Relaxed structures from a DFT study of these cases:
- H2 adsorbed on methylated amorphous SiO2 (a model of SiOCH), with 2.8 Si-CH3 and 1.4 OH per nm², carrying the product of O-H* + MoOCl4 → O-MoOCl3* + HCl
- the reaction MoOCl3* + H2 → MoHOCl2* + HCl on methylated amorphous SiO2 (a model of SiOCH), with 2.8 Si-CH3 and 1.4 OH per nm², carrying the product of O-H* + MoOCl4 → O-MoOCl3* + HCl
- the reaction MoOCl3* + H2 → MoHCl3(OH)* on methylated amorphous SiO2 (a model of SiOCH), with 2.8 Si-CH3 and 1.4 OH per nm², carrying the product of O-H* + MoOCl4 → O-MoOCl3* + HCl

They can include metastable forms and reference structures, such as a clean host or a free molecule. Learned potentials proposed many of the starting structures, and made any amorphous part.

A slab (C4Cl3H21MoO57Si29), relaxed in r2SCAN+rVV10 with the first 34 atoms held:
115
Lattice="12.0481 0 0 -0.1842 12.0409 0 0 0 27.5" pbc="T T F"
H 6.495 8.504 6
H 1.397 2.37 6.221
H 5.891 4.253 6.189
H 11.44 11.547 6.236
O 0.269 11.59 6.618
O 0.771 2.226 6.933
O 8.161 3.645 7.092
H 10.634 4.226 7.212
Si 6.606 3.958 7.436
Si 6.571 8.685 7.449
Si 0.771 0.764 7.654
O 7.192 10.182 7.744
H 2.94 4.14 7.884
Si 9.444 3.98 8.027
O 5.941 2.668 8.148
O 7.549 7.546 8.092
O 5.076 8.57 8.086
O 2.237 0.405 8.21
O 6.488 5.182 8.481
O 9.145 0.083 8.704
O 11.695 0.874 8.784
O 9.067 5.368 8.81
O 3.884 10.753 8.875
O 9.703 2.679 8.951
Si 7.654 6.183 8.968
Si 7.948 10.878 9
Si 3.326 0.06 9.346
Si 10.2 1.178 9.301
Si 4.285 9.267 9.312
O 8.806 9.659 9.647
O 2.968 8.441 9.835
O 6.863 11.426 10.101
O 5.329 9.28 10.562
O 2.308 11.819 10.685
Si 3.018 4.301 9.33
O 3.021 5.895 9.464
O 4.474 1.162 9.661
Si 5.366 2.513 9.669
O 4.384 3.743 9.991
O 1.8 3.608 10.149
O 7.309 6.463 10.517
Si 2.854 7.023 10.579
O 6.536 2.618 10.81
O 10.328 1.092 10.904
Si 9.204 9.479 11.211
O 1.412 6.789 11.286
O 11.73 3.269 11.545
O 10.684 10.03 11.472
O 4.139 7.031 11.582
Si 1.304 3.321 11.666
O 9.022 7.967 11.72
Si 7.094 11.465 11.715
Si 10.467 2.345 11.918
O 9.037 3.158 11.867
Si 4.97 8.402 11.92
Si 7.577 2.408 12.038
Si 7.676 7.091 11.953
Si 2.01 0.295 12.134
O 7.94 0.843 12.071
O 8.182 10.352 12.095
O 1.971 1.929 12.199
O 0.318 11.834 12.345
O 6.412 7.968 12.516
O 1.691 4.576 12.646
O 5.864 11.263 12.741
Si 1.161 6.124 12.752
Si 11.436 10.603 12.779
O 3.977 9.244 12.873
O 8 5.964 13.038
O 2.748 11.612 13.249
O 11.698 6.129 13.348
O 0.256 9.352 13.302
O 10.755 1.827 13.414
O 7.076 2.758 13.539
H 9.191 3.895 13.738
O 1.93 7.177 13.738
O 10.383 11.243 13.864
Si 3.353 10.279 13.96
Si 1.132 8.477 14.355
Si 5.962 11.242 14.409
Si 10.288 0.694 14.459
O 9.157 4.276 14.626
Si 8.496 5.774 14.582
H 7.048 9.109 14.715
H 8.273 10.369 14.713
O 6.228 0.724 14.921
O 8.777 1.03 14.871
Si 7.36 1.876 14.921
Si 11.301 6.473 14.93
O 2.256 9.506 14.88
O 4.53 10.712 14.95
O 9.712 6.805 14.954
C 7.27 10.125 15.048
O 0.063 7.84 15.388
H 6.228 5.473 15.453
Cl 1.865 1.824 15.565
H 11.401 4.156 15.675
C 7.101 6.061 15.738
H 6.82 7.116 15.706
O 11.223 0.822 15.793
H 0.868 5.015 16.04
C 11.826 5.095 16.03
H 7.248 10.14 16.14
C 7.182 2.785 16.498
H 6.239 3.332 16.53
H 10.365 9.726 16.608
H 8.004 3.465 16.701
H 7.362 5.822 16.769
H 11.499 5.258 17.059
H 10.227 10.235 17.131
Mo 0.273 1.399 17.174
H 7.152 2.034 17.29
O 0.517 12.023 17.911
Cl 10.41 2.135 18.225
Cl 1.41 2.915 18.48

A slab (C4Cl3H19MoO57Si29), relaxed in r2SCAN+rVV10 with the first 34 atoms held:
113
Lattice="12.0481 0 0 -0.1842 12.0409 0 0 0 27.5" pbc="T T F"
H 6.495 8.504 6
H 1.397 2.37 6.221
H 5.891 4.253 6.189
H 11.44 11.547 6.236
O 0.269 11.59 6.618
O 0.771 2.226 6.933
O 8.161 3.645 7.092
H 10.634 4.226 7.212
Si 6.606 3.958 7.436
Si 6.571 8.685 7.449
Si 0.771 0.764 7.654
O 7.192 10.182 7.744
H 2.94 4.14 7.884
Si 9.444 3.98 8.027
O 5.941 2.668 8.148
O 7.549 7.546 8.092
O 5.076 8.57 8.086
O 2.237 0.405 8.21
O 6.488 5.182 8.481
O 9.145 0.083 8.704
O 11.695 0.874 8.784
O 9.067 5.368 8.81
O 3.884 10.753 8.875
O 9.703 2.679 8.951
Si 7.654 6.183 8.968
Si 7.948 10.878 9
Si 3.326 0.06 9.346
Si 10.2 1.178 9.301
Si 4.285 9.267 9.312
O 8.806 9.659 9.647
O 2.968 8.441 9.835
O 6.863 11.426 10.101
O 5.329 9.28 10.562
O 2.308 11.819 10.685
Si 3.018 4.298 9.33
O 3.017 5.893 9.465
O 4.472 1.163 9.66
Si 5.365 2.513 9.668
O 4.385 3.745 9.991
O 1.804 3.594 10.146
O 7.31 6.461 10.518
Si 2.851 7.022 10.577
O 6.535 2.616 10.806
O 10.328 1.093 10.904
Si 9.201 9.48 11.213
O 1.406 6.787 11.279
O 11.729 3.272 11.537
O 10.677 10.032 11.49
O 4.136 7.031 11.581
Si 1.303 3.317 11.663
O 9.02 7.967 11.719
Si 7.093 11.468 11.715
Si 10.462 2.353 11.91
O 9.032 3.164 11.855
Si 4.969 8.4 11.918
Si 7.576 2.411 12.033
Si 7.676 7.089 11.955
Si 2.006 0.29 12.135
O 7.941 0.846 12.071
O 8.176 10.352 12.097
O 1.959 1.925 12.212
O 0.314 11.828 12.348
O 6.41 7.964 12.515
O 1.696 4.575 12.637
Si 1.16 6.121 12.745
O 5.862 11.269 12.74
Si 11.429 10.604 12.798
O 3.978 9.249 12.866
O 8.005 5.966 13.042
O 11.701 6.115 13.348
O 0.244 9.353 13.326
O 2.737 11.613 13.261
O 10.743 1.839 13.407
O 7.069 2.764 13.531
H 9.196 3.892 13.749
O 1.932 7.177 13.724
O 10.381 11.259 13.882
Si 3.354 10.275 13.959
Si 1.133 8.469 14.361
Si 5.963 11.246 14.407
Si 10.282 0.717 14.461
O 9.144 4.269 14.636
Si 8.5 5.775 14.586
H 7.066 9.12 14.705
H 8.281 10.387 14.727
O 6.222 0.729 14.918
O 8.77 1.047 14.88
Si 7.348 1.888 14.916
Si 11.313 6.448 14.937
O 2.267 9.491 14.879
O 4.533 10.711 14.947
O 9.726 6.792 14.96
C 7.275 10.134 15.049
O 0.082 7.809 15.396
H 6.226 5.505 15.456
H 11.427 4.123 15.719
C 7.107 6.08 15.741
H 6.842 7.139 15.71
O 11.24 0.888 15.775
H 0.891 5.003 16.028
C 11.848 5.076 16.035
H 7.24 10.138 16.142
C 7.143 2.807 16.484
H 6.197 3.35 16.492
H 7.958 3.492 16.692
H 7.366 5.837 16.771
Cl 11.723 10.451 17.045
H 11.54 5.262 17.066
H 7.1 2.065 17.285
Mo 11.792 0.646 17.537
O 1.278 1.269 17.509
Cl 10.343 2.342 18.1
Cl 11.456 12.037 19.737

A slab (C4Cl2H20MoO57Si29), relaxed in r2SCAN+rVV10 with the first 34 atoms held:
113
Lattice="12.0481 0 0 -0.1842 12.0409 0 0 0 27.5" pbc="T T F"
H 6.495 8.504 6
H 1.397 2.37 6.221
H 5.891 4.253 6.189
H 11.44 11.547 6.236
O 0.269 11.59 6.618
O 0.771 2.226 6.933
O 8.161 3.645 7.092
H 10.634 4.226 7.212
Si 6.606 3.958 7.436
Si 6.571 8.685 7.449
Si 0.771 0.764 7.654
O 7.192 10.182 7.744
H 2.94 4.14 7.884
Si 9.444 3.98 8.027
O 5.941 2.668 8.148
O 7.549 7.546 8.092
O 5.076 8.57 8.086
O 2.237 0.405 8.21
O 6.488 5.182 8.481
O 9.145 0.083 8.704
O 11.695 0.874 8.784
O 9.067 5.368 8.81
O 3.884 10.753 8.875
O 9.703 2.679 8.951
Si 7.654 6.183 8.968
Si 7.948 10.878 9
Si 3.326 0.06 9.346
Si 10.2 1.178 9.301
Si 4.285 9.267 9.312
O 8.806 9.659 9.647
O 2.968 8.441 9.835
O 6.863 11.426 10.101
O 5.329 9.28 10.562
O 2.308 11.819 10.685
Si 3.016 4.299 9.33
O 3.011 5.893 9.468
O 4.471 1.164 9.661
Si 5.365 2.514 9.669
O 4.385 3.747 9.99
O 1.805 3.594 10.147
O 7.31 6.461 10.517
Si 2.848 7.024 10.581
O 6.532 2.618 10.81
O 10.326 1.092 10.903
Si 9.202 9.481 11.213
O 1.405 6.792 11.288
O 11.726 3.272 11.534
O 10.679 10.031 11.487
O 4.136 7.031 11.582
Si 1.3 3.318 11.664
O 9.02 7.968 11.718
Si 7.093 11.467 11.715
Si 10.461 2.352 11.909
O 9.031 3.164 11.853
Si 4.969 8.4 11.918
Si 7.576 2.412 12.035
Si 7.677 7.089 11.954
Si 2.006 0.292 12.134
O 7.939 0.846 12.072
O 8.178 10.353 12.096
O 1.958 1.927 12.213
O 0.315 11.83 12.345
O 6.41 7.964 12.516
O 1.69 4.575 12.639
O 5.863 11.265 12.74
Si 1.157 6.122 12.753
Si 11.431 10.604 12.794
O 3.978 9.249 12.865
O 8.008 5.965 13.04
O 0.252 9.354 13.318
O 2.738 11.615 13.261
O 10.743 1.837 13.403
O 11.699 6.119 13.36
O 7.076 2.763 13.537
O 1.93 7.175 13.735
H 9.206 3.892 13.753
O 10.389 11.255 13.884
Si 3.355 10.277 13.958
Si 1.133 8.473 14.362
Si 5.965 11.244 14.406
Si 10.295 0.715 14.466
O 9.151 4.273 14.639
Si 8.5 5.775 14.585
H 7.074 9.117 14.7
H 8.282 10.392 14.73
O 6.232 0.726 14.918
O 8.781 1.045 14.881
Si 7.36 1.884 14.92
Si 11.308 6.463 14.946
O 2.269 9.493 14.878
O 4.534 10.713 14.947
O 9.718 6.799 14.963
C 7.276 10.131 15.048
H 6.231 5.47 15.45
O 0.073 7.83 15.398
H 11.421 4.141 15.734
C 7.097 6.07 15.731
H 6.807 7.121 15.679
O 11.263 0.896 15.766
H 0.879 5.024 16.062
C 11.837 5.096 16.055
H 7.236 10.133 16.14
C 7.157 2.793 16.495
H 6.196 3.308 16.523
H 7.956 3.497 16.699
H 7.353 5.85 16.767
H 11.514 5.281 17.082
H 7.146 2.043 17.289
Cl 0.214 10.63 17.383
Mo 11.871 0.785 17.527
O 1.256 1.539 17.9
Cl 10.308 2.251 18.327
H 11.273 0.084 18.936

A slab (C4Cl3H21MoO57Si29), relaxed in r2SCAN+rVV10 with the first 34 atoms held:
115
Lattice="12.0481 0 0 -0.1842 12.0409 0 0 0 27.5" pbc="T T F"
H 6.495 8.504 6
H 1.397 2.37 6.221
H 5.891 4.253 6.189
H 11.44 11.547 6.236
O 0.269 11.59 6.618
O 0.771 2.226 6.933
O 8.161 3.645 7.092
H 10.634 4.226 7.212
Si 6.606 3.958 7.436
Si 6.571 8.685 7.449
Si 0.771 0.764 7.654
O 7.192 10.182 7.744
H 2.94 4.14 7.884
Si 9.444 3.98 8.027
O 5.941 2.668 8.148
O 7.549 7.546 8.092
O 5.076 8.57 8.086
O 2.237 0.405 8.21
O 6.488 5.182 8.481
O 9.145 0.083 8.704
O 11.695 0.874 8.784
O 9.067 5.368 8.81
O 3.884 10.753 8.875
O 9.703 2.679 8.951
Si 7.654 6.183 8.968
Si 7.948 10.878 9
Si 3.326 0.06 9.346
Si 10.2 1.178 9.301
Si 4.285 9.267 9.312
O 8.806 9.659 9.647
O 2.968 8.441 9.835
O 6.863 11.426 10.101
O 5.329 9.28 10.562
O 2.308 11.819 10.685
Si 3.018 4.301 9.33
O 3.021 5.896 9.464
O 4.473 1.162 9.661
Si 5.366 2.513 9.669
O 4.384 3.743 9.991
O 1.801 3.609 10.149
O 7.31 6.463 10.517
Si 2.853 7.023 10.579
O 6.537 2.617 10.809
O 10.329 1.093 10.905
Si 9.204 9.48 11.211
O 1.411 6.788 11.285
O 11.73 3.269 11.544
O 10.682 10.034 11.474
O 4.139 7.031 11.581
Si 1.305 3.321 11.667
O 9.023 7.968 11.719
Si 7.093 11.465 11.715
Si 10.468 2.347 11.918
O 9.037 3.158 11.867
Si 4.97 8.401 11.919
Si 7.577 2.408 12.037
Si 7.677 7.091 11.953
Si 2.01 0.296 12.134
O 7.941 0.843 12.071
O 8.179 10.351 12.096
O 1.971 1.93 12.199
O 0.318 11.836 12.347
O 6.412 7.966 12.515
O 1.69 4.577 12.646
O 5.864 11.264 12.742
Si 1.159 6.125 12.751
Si 11.434 10.606 12.781
O 3.979 9.244 12.872
O 8.004 5.963 13.036
O 2.749 11.612 13.248
O 11.697 6.13 13.348
O 0.254 9.354 13.304
O 10.756 1.831 13.415
O 7.071 2.758 13.536
H 9.191 3.893 13.746
O 1.929 7.179 13.736
O 10.383 11.248 13.867
Si 3.354 10.279 13.959
Si 1.131 8.478 14.355
Si 5.963 11.242 14.409
Si 10.286 0.7 14.46
O 9.146 4.273 14.633
Si 8.494 5.775 14.582
H 7.082 9.118 14.666
H 8.281 10.398 14.757
O 6.228 0.724 14.923
O 8.775 1.038 14.871
Si 7.356 1.88 14.92
Si 11.302 6.474 14.932
O 2.257 9.506 14.878
O 4.531 10.711 14.95
O 9.712 6.801 14.957
C 7.271 10.123 15.047
H 6.22 5.486 15.441
O 0.064 7.84 15.389
Cl 1.861 1.804 15.572
H 11.368 4.163 15.704
C 7.093 6.072 15.73
H 6.816 7.128 15.69
O 11.213 0.822 15.8
H 0.871 4.985 15.992
C 11.832 5.096 16.027
H 7.209 10.095 16.138
C 7.169 2.794 16.493
H 6.236 3.358 16.506
H 7.999 3.46 16.709
H 7.347 5.837 16.764
H 11.554 5.282 17.066
Mo 0.262 1.405 17.181
H 7.109 2.045 17.287
O 0.491 12.031 17.931
Cl 10.404 2.17 18.217
Cl 1.411 2.919 18.478
H 4.887 10.997 21.508
H 4.731 11.566 21.957

A slab (C4Cl3H21MoO57Si29), relaxed in r2SCAN+rVV10 with the first 34 atoms held:
115
Lattice="12.0481 0 0 -0.1842 12.0409 0 0 0 27.5" pbc="T T F"
H 6.495 8.504 6
H 1.397 2.37 6.221
H 5.891 4.253 6.189
H 11.44 11.547 6.236
O 0.269 11.59 6.618
O 0.771 2.226 6.933
O 8.161 3.645 7.092
H 10.634 4.226 7.212
Si 6.606 3.958 7.436
Si 6.571 8.685 7.449
Si 0.771 0.764 7.654
O 7.192 10.182 7.744
H 2.94 4.14 7.884
Si 9.444 3.98 8.027
O 5.941 2.668 8.148
O 7.549 7.546 8.092
O 5.076 8.57 8.086
O 2.237 0.405 8.21
O 6.488 5.182 8.481
O 9.145 0.083 8.704
O 11.695 0.874 8.784
O 9.067 5.368 8.81
O 3.884 10.753 8.875
O 9.703 2.679 8.951
Si 7.654 6.183 8.968
Si 7.948 10.878 9
Si 3.326 0.06 9.346
Si 10.2 1.178 9.301
Si 4.285 9.267 9.312
O 8.806 9.659 9.647
O 2.968 8.441 9.835
O 6.863 11.426 10.101
O 5.329 9.28 10.562
O 2.308 11.819 10.685
Si 3.018 4.301 9.33
O 3.02 5.895 9.465
O 4.473 1.163 9.661
Si 5.366 2.513 9.669
O 4.384 3.744 9.991
O 1.801 3.608 10.149
O 7.311 6.462 10.517
Si 2.853 7.023 10.579
O 6.536 2.617 10.81
O 10.329 1.093 10.905
Si 9.204 9.48 11.211
O 1.41 6.789 11.286
O 11.73 3.27 11.544
O 10.683 10.033 11.472
O 4.139 7.031 11.581
Si 1.305 3.321 11.666
O 9.024 7.968 11.719
Si 7.094 11.465 11.715
Si 10.467 2.347 11.918
O 9.037 3.159 11.865
Si 4.97 8.401 11.92
Si 7.577 2.408 12.037
Si 7.678 7.091 11.953
Si 2.011 0.295 12.134
O 7.941 0.843 12.071
O 8.18 10.352 12.096
O 1.971 1.93 12.199
O 0.319 11.834 12.348
O 6.413 7.966 12.514
O 1.692 4.577 12.645
O 5.864 11.265 12.742
Si 1.16 6.124 12.752
Si 11.435 10.604 12.78
O 3.979 9.244 12.873
O 8.006 5.965 13.038
O 2.75 11.613 13.248
O 0.252 9.352 13.305
O 10.754 1.83 13.414
O 11.698 6.127 13.352
O 7.076 2.758 13.539
H 9.192 3.894 13.747
O 1.93 7.178 13.737
O 10.382 11.246 13.864
Si 3.355 10.279 13.959
Si 1.132 8.478 14.356
Si 5.964 11.242 14.409
Si 10.288 0.698 14.459
O 9.151 4.276 14.633
Si 8.495 5.777 14.584
H 7.078 9.117 14.669
H 8.28 10.395 14.751
O 6.229 0.724 14.923
O 8.778 1.034 14.874
Si 7.36 1.878 14.922
Si 11.303 6.472 14.934
O 2.256 9.507 14.878
O 9.714 6.804 14.959
C 7.27 10.123 15.046
O 4.531 10.712 14.95
H 6.223 5.485 15.443
O 0.065 7.839 15.391
Cl 1.868 1.82 15.567
H 11.365 4.163 15.716
C 7.095 6.072 15.731
H 6.816 7.127 15.691
O 11.223 0.826 15.793
H 0.869 4.984 16.001
C 11.831 5.096 16.035
H 7.215 10.098 16.137
C 7.178 2.792 16.496
H 6.248 3.362 16.511
H 10.368 9.727 16.617
H 8.012 3.452 16.711
H 7.349 5.838 16.765
H 11.553 5.289 17.073
H 10.231 10.238 17.139
Mo 0.277 1.392 17.175
H 7.114 2.042 17.288
O 0.519 12.011 17.904
Cl 10.417 2.125 18.234
Cl 1.418 2.899 18.487

A slab (C4Cl3H19MoO57Si29), relaxed in r2SCAN+rVV10 with the first 34 atoms held:
113
Lattice="12.0481 0 0 -0.1842 12.0409 0 0 0 27.5" pbc="T T F"
H 6.495 8.504 6
H 1.397 2.37 6.221
H 5.891 4.253 6.189
H 11.44 11.547 6.236
O 0.269 11.59 6.618
O 0.771 2.226 6.933
O 8.161 3.645 7.092
H 10.634 4.226 7.212
Si 6.606 3.958 7.436
Si 6.571 8.685 7.449
Si 0.771 0.764 7.654
O 7.192 10.182 7.744
H 2.94 4.14 7.884
Si 9.444 3.98 8.027
O 5.941 2.668 8.148
O 7.549 7.546 8.092
O 5.076 8.57 8.086
O 2.237 0.405 8.21
O 6.488 5.182 8.481
O 9.145 0.083 8.704
O 11.695 0.874 8.784
O 9.067 5.368 8.81
O 3.884 10.753 8.875
O 9.703 2.679 8.951
Si 7.654 6.183 8.968
Si 7.948 10.878 9
Si 3.326 0.06 9.346
Si 10.2 1.178 9.301
Si 4.285 9.267 9.312
O 8.806 9.659 9.647
O 2.968 8.441 9.835
O 6.863 11.426 10.101
O 5.329 9.28 10.562
O 2.308 11.819 10.685
Si 3.016 4.299 9.33
O 3.009 5.893 9.468
O 4.472 1.165 9.661
Si 5.365 2.515 9.669
O 4.385 3.748 9.989
O 1.806 3.593 10.15
O 7.312 6.462 10.517
Si 2.851 7.023 10.581
O 6.535 2.623 10.808
O 10.329 1.093 10.904
Si 9.206 9.481 11.211
O 1.41 6.792 11.292
O 11.731 3.272 11.541
O 10.685 10.029 11.479
O 4.141 7.03 11.579
Si 1.306 3.316 11.668
O 9.023 7.969 11.719
Si 7.094 11.467 11.715
Si 10.466 2.351 11.911
O 9.036 3.162 11.861
Si 4.972 8.399 11.919
Si 7.576 2.413 12.035
Si 7.679 7.091 11.954
Si 2.013 0.29 12.137
O 7.938 0.848 12.064
O 8.185 10.357 12.095
O 1.963 1.925 12.215
O 0.323 11.823 12.353
O 6.414 7.966 12.515
O 1.698 4.574 12.641
O 5.868 11.265 12.745
Si 1.164 6.121 12.757
Si 11.439 10.595 12.788
O 3.982 9.24 12.874
O 8.009 5.965 13.038
O 2.756 11.607 13.246
O 0.252 9.342 13.316
O 10.752 1.828 13.405
O 11.705 6.113 13.361
O 7.071 2.762 13.536
H 9.204 3.892 13.733
O 1.935 7.173 13.742
O 10.394 11.242 13.879
Si 3.358 10.274 13.962
Si 10.281 0.701 14.448
Si 1.134 8.469 14.368
Si 5.963 11.248 14.413
O 9.159 4.267 14.623
Si 8.503 5.767 14.581
H 7.053 9.12 14.74
H 8.278 10.378 14.715
O 8.762 1.014 14.841
O 6.213 0.734 14.922
Si 7.357 1.876 14.914
Si 11.31 6.455 14.946
O 2.263 9.5 14.881
O 9.721 6.79 14.964
O 4.535 10.707 14.952
C 7.276 10.14 15.059
H 6.231 5.463 15.438
O 0.074 7.821 15.4
H 11.431 4.13 15.728
C 7.102 6.051 15.731
H 6.82 7.105 15.701
O 11.195 0.891 15.789
Cl 1.996 1.098 16.097
H 0.882 5.02 16.062
C 11.839 5.086 16.054
H 7.259 10.168 16.151
C 7.227 2.77 16.505
H 6.309 3.355 16.562
H 8.078 3.412 16.706
H 7.357 5.808 16.763
O 0.08 10.611 16.84
H 11.514 5.273 17.08
Mo 0.171 0.188 17.168
H 7.176 2.005 17.284
Cl 10.335 0.412 18.48
Cl 1.375 0.423 19.112

A slab (C4Cl3H19MoO57Si29), relaxed in r2SCAN+rVV10 with the first 34 atoms held:
113
Lattice="12.0481 0 0 -0.1842 12.0409 0 0 0 27.5" pbc="T T F"
H 6.495 8.504 6
H 1.397 2.37 6.221
H 5.891 4.253 6.189
H 11.44 11.547 6.236
O 0.269 11.59 6.618
O 0.771 2.226 6.933
O 8.161 3.645 7.092
H 10.634 4.226 7.212
Si 6.606 3.958 7.436
Si 6.571 8.685 7.449
Si 0.771 0.764 7.654
O 7.192 10.182 7.744
H 2.94 4.14 7.884
Si 9.444 3.98 8.027
O 5.941 2.668 8.148
O 7.549 7.546 8.092
O 5.076 8.57 8.086
O 2.237 0.405 8.21
O 6.488 5.182 8.481
O 9.145 0.083 8.704
O 11.695 0.874 8.784
O 9.067 5.368 8.81
O 3.884 10.753 8.875
O 9.703 2.679 8.951
Si 7.654 6.183 8.968
Si 7.948 10.878 9
Si 3.326 0.06 9.346
Si 10.2 1.178 9.301
Si 4.285 9.267 9.312
O 8.806 9.659 9.647
O 2.968 8.441 9.835
O 6.863 11.426 10.101
O 5.329 9.28 10.562
O 2.308 11.819 10.685
Si 3.018 4.301 9.33
O 3.02 5.896 9.464
O 4.473 1.163 9.661
Si 5.366 2.513 9.669
O 4.384 3.744 9.991
O 1.801 3.608 10.149
O 7.31 6.463 10.517
Si 2.853 7.023 10.579
O 6.536 2.618 10.809
O 10.329 1.093 10.905
Si 9.204 9.48 11.211
O 1.41 6.789 11.286
O 11.731 3.27 11.544
O 10.682 10.033 11.474
O 4.139 7.031 11.581
Si 1.305 3.321 11.666
O 9.023 7.968 11.719
Si 7.093 11.465 11.715
Si 10.468 2.347 11.918
O 9.037 3.158 11.866
Si 4.97 8.401 11.92
Si 7.577 2.408 12.037
Si 7.678 7.091 11.953
Si 2.011 0.295 12.134
O 7.941 0.843 12.07
O 8.18 10.352 12.096
O 1.971 1.93 12.199
O 0.319 11.835 12.348
O 6.413 7.966 12.515
O 1.691 4.577 12.646
O 5.865 11.264 12.742
Si 1.16 6.124 12.752
Si 11.435 10.604 12.781
O 3.979 9.244 12.873
O 8.005 5.964 13.036
O 2.75 11.612 13.248
O 0.255 9.353 13.303
O 10.757 1.83 13.415
O 11.698 6.128 13.351
O 7.072 2.758 13.537
H 9.193 3.894 13.744
O 1.93 7.178 13.737
O 10.384 11.246 13.867
Si 3.355 10.279 13.959
Si 1.132 8.478 14.356
Si 5.963 11.243 14.41
Si 10.287 0.699 14.459
O 9.149 4.273 14.632
Si 8.495 5.774 14.582
H 7.078 9.118 14.674
H 8.28 10.395 14.752
O 6.228 0.724 14.923
O 8.776 1.035 14.869
Si 7.358 1.879 14.92
Si 11.302 6.474 14.934
O 2.257 9.507 14.878
O 9.712 6.801 14.957
C 7.271 10.124 15.048
O 4.531 10.712 14.95
H 6.222 5.482 15.44
O 0.065 7.84 15.39
Cl 1.856 1.819 15.56
H 11.364 4.165 15.712
C 7.094 6.069 15.73
H 6.816 7.124 15.691
O 11.215 0.822 15.799
H 0.868 4.985 15.999
C 11.83 5.097 16.033
H 7.214 10.102 16.139
C 7.177 2.792 16.495
H 6.246 3.36 16.512
H 8.01 3.454 16.71
H 7.348 5.833 16.764
H 11.551 5.288 17.072
Mo 0.27 1.399 17.176
H 7.116 2.042 17.287
O 0.512 12.021 17.912
Cl 10.417 2.148 18.231
Cl 1.422 2.906 18.478

A slab (C4Cl3H21MoO57Si29), relaxed in r2SCAN+rVV10 with the first 34 atoms held:
115
Lattice="12.0481 0 0 -0.1842 12.0409 0 0 0 27.5" pbc="T T F"
H 6.495 8.504 6
H 1.397 2.37 6.221
H 5.891 4.253 6.189
H 11.44 11.547 6.236
O 0.269 11.59 6.618
O 0.771 2.226 6.933
O 8.161 3.645 7.092
H 10.634 4.226 7.212
Si 6.606 3.958 7.436
Si 6.571 8.685 7.449
Si 0.771 0.764 7.654
O 7.192 10.182 7.744
H 2.94 4.14 7.884
Si 9.444 3.98 8.027
O 5.941 2.668 8.148
O 7.549 7.546 8.092
O 5.076 8.57 8.086
O 2.237 0.405 8.21
O 6.488 5.182 8.481
O 9.145 0.083 8.704
O 11.695 0.874 8.784
O 9.067 5.368 8.81
O 3.884 10.753 8.875
O 9.703 2.679 8.951
Si 7.654 6.183 8.968
Si 7.948 10.878 9
Si 3.326 0.06 9.346
Si 10.2 1.178 9.301
Si 4.285 9.267 9.312
O 8.806 9.659 9.647
O 2.968 8.441 9.835
O 6.863 11.426 10.101
O 5.329 9.28 10.562
O 2.308 11.819 10.685
Si 3.016 4.303 9.328
O 3.017 5.897 9.465
O 4.473 1.163 9.661
Si 5.365 2.515 9.669
O 4.381 3.745 9.99
O 1.797 3.609 10.143
O 7.31 6.464 10.516
Si 2.851 7.024 10.581
O 6.534 2.625 10.809
O 10.33 1.094 10.904
Si 9.201 9.484 11.214
O 1.409 6.787 11.291
O 11.729 3.274 11.539
O 10.677 10.039 11.488
O 4.138 7.032 11.583
Si 1.303 3.322 11.66
O 9.022 7.971 11.719
Si 7.091 11.47 11.715
Si 10.467 2.35 11.915
O 9.037 3.162 11.862
Si 4.971 8.401 11.919
Si 7.576 2.414 12.035
Si 7.678 7.092 11.952
Si 2.008 0.295 12.132
O 7.938 0.849 12.063
O 8.176 10.355 12.097
O 1.968 1.929 12.188
O 0.318 11.834 12.354
O 6.412 7.967 12.516
O 1.699 4.573 12.642
O 5.862 11.272 12.744
Si 1.164 6.119 12.758
Si 11.433 10.606 12.796
O 3.981 9.247 12.87
O 8.005 5.964 13.035
O 0.254 9.352 13.313
O 2.741 11.614 13.254
O 10.758 1.833 13.408
O 11.707 6.109 13.368
O 7.073 2.765 13.536
H 9.207 3.897 13.74
O 1.934 7.177 13.738
O 10.401 11.253 13.896
Si 3.357 10.279 13.956
Si 1.133 8.474 14.36
Si 5.96 11.254 14.412
Si 10.296 0.715 14.472
O 9.159 4.276 14.627
Si 8.5 5.775 14.578
H 7.059 9.125 14.705
H 8.274 10.393 14.735
O 8.769 1.024 14.846
O 6.219 0.737 14.923
Si 7.363 1.88 14.914
Si 11.303 6.463 14.947
O 2.263 9.502 14.878
O 9.715 6.805 14.953
O 4.528 10.719 14.95
C 7.268 10.137 15.053
Cl 1.842 2.043 15.436
H 6.228 5.475 15.436
O 0.071 7.829 15.395
C 7.099 6.062 15.729
H 6.819 7.117 15.697
O 11.205 0.926 15.811
H 11.408 4.15 15.776
H 0.856 5.042 16.111
C 11.814 5.113 16.084
H 7.23 10.139 16.146
C 7.218 2.781 16.501
H 6.301 3.369 16.542
H 1.854 11.896 16.481
H 8.069 3.423 16.71
H 7.354 5.82 16.761
Mo 0.687 0.716 16.87
H 11.474 5.322 17.101
Cl -0.059 10.587 17.197
H 7.15 2.021 17.284
O 0.114 1.727 18.306
Cl 2.551 0.613 18.461
H 0.766 1.771 19.035
